Relaxed structures from a DFT study of one impact of a neutral 15 eV Ar atom on bare Si(100), with buckled dimers (p(2×2)); incident along the normal, on a line that passes 1.79 Å from Si at the top and 0.84 Å from Si 1.4 Å below the top

They can include metastable forms, forms that only their symmetry keeps from distorting, and reference structures, such as a clean host or a free molecule. Many lattices were held, and may come from another functional. Learned potentials proposed many of the starting structures, and made any amorphous part.

A slab (32 H and 144 Si atoms), relaxed in r2SCAN with the first 64 atoms held:
176
Lattice="10.8715 10.8715 0 -10.8715 10.8715 0 0 0 25.9" pbc="T T F"
H -1.903 3.509 2
H 3.515 3.532 2.007
H -0.791 4.62 2
H 4.622 4.638 2.007
H -4.622 6.233 2.007
H 0.791 6.251 2
H -3.515 7.339 2.007
H 1.903 7.362 2
H -7.338 8.945 2
H 3.533 8.945 2
H -1.92 8.968 2.007
H 8.951 8.968 2.007
H -6.227 10.056 2
H -0.814 10.074 2.007
H 4.644 10.056 2
H 10.057 10.074 2.007
H -10.057 11.669 2.007
H -4.644 11.687 2
H 0.814 11.669 2.007
H 6.227 11.687 2
H -8.951 12.775 2.007
H -3.533 12.798 2
H 1.92 12.775 2.007
H 7.338 12.798 2
H -1.903 14.381 2
H 3.515 14.404 2.007
H -0.791 15.492 2
H 4.621 15.51 2.007
H -4.622 17.105 2.007
H 0.791 17.123 2
H -3.515 18.211 2.007
H 1.903 18.234 2
Si 0 0 2.928
Si -2.718 2.718 2.928
Si 2.718 2.718 2.928
Si -5.436 5.436 2.928
Si 0 5.436 2.928
Si 5.436 5.436 2.928
Si -8.154 8.154 2.928
Si -2.718 8.154 2.928
Si 2.718 8.154 2.928
Si 8.154 8.154 2.928
Si -5.436 10.872 2.928
Si 0 10.872 2.928
Si 5.436 10.872 2.928
Si -2.718 13.589 2.928
Si 2.718 13.589 2.928
Si 0 16.307 2.928
Si -1.359 1.359 4.287
Si -4.077 4.077 4.287
Si 1.359 4.077 4.287
Si -6.795 6.795 4.287
Si -1.359 6.795 4.287
Si 4.077 6.795 4.287
Si -9.513 9.513 4.287
Si -4.077 9.513 4.287
Si 1.359 9.513 4.287
Si 6.795 9.513 4.287
Si -6.795 12.231 4.287
Si -1.359 12.231 4.287
Si 4.077 12.231 4.287
Si -4.077 14.948 4.287
Si 1.359 14.948 4.287
Si -1.359 17.666 4.287
Si -2.726 5.444 5.626
Si 0.004 8.15 5.627
Si -8.162 10.88 5.626
Si 2.71 10.88 5.626
Si -5.432 13.586 5.627
Si 5.439 13.586 5.627
Si -2.726 16.315 5.626
Si 0.004 19.022 5.627
Si -0.007 2.725 5.664
Si 2.721 5.433 5.665
Si -5.443 8.161 5.664
Si 5.429 8.161 5.664
Si -2.715 10.869 5.665
Si 8.157 10.869 5.665
Si -0.007 13.597 5.664
Si 2.721 16.305 5.665
Si -1.388 4.107 7.002
Si -4.064 6.78 7.005
Si 1.34 6.814 7.004
Si -6.824 9.543 7.002
Si -1.335 9.489 7.005
Si 4.048 9.543 7.002
Si -9.499 12.216 7.005
Si -4.096 12.249 7.004
Si 1.373 12.216 7.005
Si 6.775 12.249 7.004
Si -6.771 14.925 7.005
Si 4.101 14.925 7.005
Si -1.388 14.978 7.002
Si -4.064 17.652 7.005
Si 1.34 17.685 7.004
Si -1.335 20.361 7.005
Si -2.743 2.743 8.359
Si -5.388 5.388 8.363
Si -0.061 5.495 8.36
Si -2.704 8.14 8.36
Si -8.178 8.18 8.359
Si 2.694 8.18 8.359
Si -10.823 10.824 8.363
Si 0.048 10.824 8.363
Si -5.496 10.931 8.361
Si 5.375 10.931 8.361
Si -8.14 13.576 8.36
Si -2.743 13.615 8.359
Si 2.732 13.576 8.36
Si -5.388 16.259 8.363
Si -0.061 16.367 8.36
Si -2.704 19.011 8.36
Si -1.344 1.345 9.602
Si 1.332 4.105 9.601
Si -6.78 6.782 9.603
Si 4.092 6.782 9.603
Si -4.104 9.541 9.601
Si 6.768 9.541 9.601
Si -1.344 12.217 9.602
Si 1.332 14.977 9.601
Si -4.061 4.059 9.832
Si -1.389 6.823 9.832
Si -9.494 9.497 9.831
Si 1.377 9.497 9.831
Si -6.823 12.26 9.832
Si 4.048 12.26 9.832
Si -4.061 14.931 9.832
Si -1.389 17.695 9.832
Si -0.001 2.721 10.926
Si 2.713 5.441 10.927
Si -5.436 8.157 10.928
Si 5.435 8.157 10.928
Si -2.723 10.877 10.927
Si 8.149 10.877 10.927
Si -0.001 13.593 10.926
Si 2.713 16.313 10.927
Si -2.727 5.443 11.235
Si -0.01 8.165 11.233
Si -8.161 10.881 11.236
Si 2.71 10.881 11.236
Si -5.447 13.6 11.237
Si 5.425 13.6 11.237
Si -2.727 16.315 11.235
Si -0.01 19.036 11.233
Si 1.198 1.373 12.475
Si -1.209 4.077 12.46
Si 4.06 4.241 12.475
Si 1.355 6.648 12.461
Si -4.238 6.805 12.475
Si 6.633 6.805 12.475
Si -6.644 9.514 12.462
Si 4.228 9.514 12.462
Si -1.372 9.676 12.472
Si 9.5 9.676 12.472
Si -4.08 12.082 12.463
Si 6.792 12.082 12.463
Si 1.198 12.244 12.475
Si -1.209 14.949 12.46
Si 4.06 15.112 12.475
Si 1.355 17.519 12.461
Si -2.023 2.022 13.196
Si 2.001 3.434 13.206
Si -7.46 7.459 13.194
Si 3.411 7.459 13.194
Si -3.43 8.865 13.203
Si 7.442 8.865 13.203
Si -2.023 12.894 13.196
Si 2.001 14.305 13.206
Si -0.461 0.462 13.908
Si 0.437 4.998 13.902
Si -5.9 5.899 13.909
Si 4.972 5.899 13.909
Si -4.992 10.428 13.902
Si 5.879 10.428 13.902
Si -0.461 11.333 13.908
Si 0.437 15.87 13.902

A slab after an impact (32 H and 144 Si atoms), relaxed in r2SCAN with the first 64 atoms held:
176
Lattice="10.8715 10.8715 0 -10.8715 10.8715 0 0 0 25.9" pbc="T T F"
H -1.903 3.509 2
H 3.515 3.532 2.007
H -0.791 4.62 2
H 4.622 4.638 2.007
H -4.622 6.233 2.007
H 0.791 6.251 2
H -3.515 7.339 2.007
H 1.903 7.362 2
H -7.338 8.945 2
H 3.533 8.945 2
H -1.92 8.968 2.007
H 8.951 8.968 2.007
H -6.227 10.056 2
H -0.814 10.074 2.007
H 4.644 10.056 2
H 10.057 10.074 2.007
H -10.057 11.669 2.007
H -4.644 11.687 2
H 0.814 11.669 2.007
H 6.227 11.687 2
H -8.951 12.775 2.007
H -3.533 12.798 2
H 1.92 12.775 2.007
H 7.338 12.798 2
H -1.903 14.381 2
H 3.515 14.404 2.007
H -0.791 15.492 2
H 4.621 15.51 2.007
H -4.622 17.105 2.007
H 0.791 17.123 2
H -3.515 18.211 2.007
H 1.903 18.234 2
Si 0 0 2.928
Si -2.718 2.718 2.928
Si 2.718 2.718 2.928
Si -5.436 5.436 2.928
Si 0 5.436 2.928
Si 5.436 5.436 2.928
Si -8.154 8.154 2.928
Si -2.718 8.154 2.928
Si 2.718 8.154 2.928
Si 8.154 8.154 2.928
Si -5.436 10.872 2.928
Si 0 10.872 2.928
Si 5.436 10.872 2.928
Si -2.718 13.589 2.928
Si 2.718 13.589 2.928
Si 0 16.307 2.928
Si -1.359 1.359 4.287
Si -4.077 4.077 4.287
Si 1.359 4.077 4.287
Si -6.795 6.795 4.287
Si -1.359 6.795 4.287
Si 4.077 6.795 4.287
Si -9.513 9.513 4.287
Si -4.077 9.513 4.287
Si 1.359 9.513 4.287
Si 6.795 9.513 4.287
Si -6.795 12.231 4.287
Si -1.359 12.231 4.287
Si 4.077 12.231 4.287
Si -4.077 14.948 4.287
Si 1.359 14.948 4.287
Si -1.359 17.666 4.287
Si -2.715 5.434 5.624
Si 0.006 8.147 5.624
Si -8.156 10.873 5.623
Si 2.716 10.876 5.621
Si -5.434 13.589 5.623
Si 5.436 13.586 5.621
Si -2.722 16.312 5.623
Si -0.002 19.026 5.623
Si 0.001 2.717 5.659
Si 2.722 5.432 5.659
Si -5.437 8.155 5.658
Si 5.434 8.156 5.659
Si -2.715 10.87 5.658
Si 8.155 10.869 5.658
Si -0.003 13.595 5.656
Si 2.716 16.307 5.656
Si -1.375 4.094 7
Si -4.056 6.772 6.99
Si 1.345 6.808 6.999
Si -6.815 9.535 6.993
Si -1.333 9.491 6.989
Si 4.057 9.539 6.991
Si -9.493 12.21 6.999
Si 1.381 12.219 6.987
Si 6.77 12.245 6.992
Si -4.095 12.251 6.992
Si -6.771 14.927 6.998
Si 4.092 14.924 6.986
Si -1.382 14.974 6.991
Si -4.061 17.649 7
Si 1.34 17.689 6.991
Si -1.339 20.367 7
Si -2.695 8.132 8.339
Si -8.176 8.177 8.343
Si 2.704 8.178 8.341
Si 0.053 10.831 8.336
Si -5.484 10.922 8.345
Si -8.124 13.562 8.348
Si -2.74 13.615 8.342
Si 2.736 13.573 8.348
Si 8.129 13.602 8.342
Si 5.478 16.255 8.335
Si -0.053 16.362 8.343
Si -0.032 5.468 8.359
Si -10.825 10.824 8.357
Si 5.38 10.925 8.353
Si -5.389 16.263 8.358
Si -2.705 19.013 8.355
Si 1.362 4.074 9.615
Si -6.776 6.779 9.578
Si 4.1 6.796 9.603
Si -4.091 9.529 9.581
Si 6.766 9.538 9.603
Si -1.339 12.218 9.576
Si 9.51 12.204 9.602
Si 1.337 14.973 9.585
Si -1.371 6.807 9.798
Si -9.49 9.492 9.818
Si 1.388 9.509 9.795
Si -6.807 12.243 9.817
Si 4.053 12.254 9.819
Si -4.056 14.928 9.816
Si 6.802 14.922 9.796
Si -1.379 17.687 9.807
Si 0.032 2.675 10.922
Si 2.759 5.405 10.926
Si -5.431 8.15 10.903
Si 5.434 8.161 10.929
Si -2.712 10.874 10.899
Si 8.145 10.869 10.929
Si -0.001 13.591 10.905
Si 2.719 16.312 10.903
Si -2.746 5.448 11.178
Si -0.009 8.182 11.177
Si -8.154 10.87 11.219
Si 2.715 10.875 11.222
Si -5.432 13.589 11.219
Si 5.434 13.593 11.221
Si -2.71 16.307 11.208
Si 0 19.019 11.208
Si -1.322 3.992 12.389
Si -4.243 6.794 12.445
Si 1.445 6.762 12.395
Si 6.657 6.801 12.439
Si -6.632 9.507 12.437
Si -1.359 9.679 12.438
Si 9.506 9.651 12.442
Si -4.066 12.071 12.438
Si 1.195 12.237 12.447
Si -1.2 14.945 12.446
Si 4.068 15.111 12.444
Si 1.363 17.508 12.444
Si 1.256 1.395 12.466
Si 4.043 4.181 12.463
Si 4.239 9.533 12.476
Si 6.777 12.069 12.473
Si 0.767 4.67 13.111
Si 8.861 12.781 13.149
Si -7.449 7.449 13.17
Si 3.529 7.449 13.15
Si -3.41 8.845 13.162
Si 7.449 8.858 13.161
Si -2.013 12.888 13.171
Si 2.015 14.292 13.172
Si 2.317 3.12 13.655
Si -0.413 0.416 13.852
Si 5.021 5.848 13.85
Si -4.967 10.406 13.869
Si 5.89 10.419 13.917
Si -0.453 11.326 13.889
Si 0.458 15.851 13.88
Si 4.98 16.756 13.895
